Computed properties of LaNiAgSi2 (P4/nmm)

The starting structure is a guess, made by putting other elements into a known structure and scaling its cell.

r2SCAN: meta-GGA DFT (our DFT code), gave the structure
HSE06: hybrid DFT (our DFT code), at the r2SCAN geometry
PBEsol: plane-wave DFT (our DFT code), relaxed for itself
PET-OMat-S: machine-learned potential, relaxed for itself

Computing times, on virtual CPUs of a shared AMD EPYC server
Method | k-points | One run
r2SCAN (our DFT code) | 8×8×3 | 54 s on 1 CPU
r2SCAN (VASP) | 8×8×3 | not given
PBEsol (our DFT code) | 8×8×3 | 28 s on 1 CPU
r2SCAN+rVV10 (our DFT code) | 8×8×3 | 50 s on 1 CPU
HSE06 (our DFT code) | 8×8×3 | 2.6 min on 6 CPUs
HISS (our DFT code) | 8×8×3 | 1.7 min on 6 CPUs
PET-OMat-S | n/a | under 1 s on 1 CPU
PBEsol+DMFT (w2dynamics) | 8×8×4 | not given
One run is the wall time to compute the 10-atom cell from scratch, at fixed geometry with those k-points, plus any analysis of its bands, orbitals and charges, which differs between methods. DMFT's k-points and times are for primitive cells, which can have fewer atoms, and one run covers its bands and all the iterations of its loop.

The properties listed below are for a state with no moment on Ni. HSE06 tends to make a metal's bands too wide and its moments too large, so a GGA is often nearer to measurement. The density of states is a broadened average over interpolated bands, and can be 20% or more from the value at the Fermi level itself.

Property | r2SCAN | HSE06 | PBEsol | PET-OMat-S
Formation energy (eV/atom) | −0.650 | n/a | −0.709 | −0.647
Volume per atom (Å³) | 17.76 | n/a | 17.25 | 17.88
Bulk modulus (GPa) | n/a | n/a | 123 | 107
Density of states at E_F (states/eV per atom) | 0.33 | 0.26 | 0.35 | n/a
Shear modulus (GPa) | n/a | n/a | 70 | 61
Debye temperature from elasticity (K) | n/a | n/a | 406 | 380
Highest phonon at Γ (cm⁻¹) | n/a | n/a | 336 | 329

It has no band gap in r2SCAN. It has none in HSE06 or HISS either. Dynamical mean-field theory (PBEsol+DMFT in w2dynamics; U = 8.5 eV and J = 0.93 eV on Ni d; no 4f states) describes the paramagnet at 600 K. Such results depend on U and J. The paramagnet is a Fermi liquid. It has a mass enhancement of 1.1 and no large unscreened d moment.

At 0 K, PBEsol finds no imaginary vibration at the zone centre.

The crystal is tetragonal (P4/nmm). Its primitive cell in extended XYZ format, in Å:
10
Lattice="4.2063 0 0 0 4.2063 0 0 0 10.04" pbc="T T T"
Si 0 0 5.02
Si 2.103 2.103 5.02
Si 2.103 0 8.436
Si 0 2.103 1.604
Ni 2.103 0 6.103
Ni 0 2.103 3.937
Ag 0 0 0
Ag 2.103 2.103 0
La 2.103 0 2.665
La 0 2.103 7.375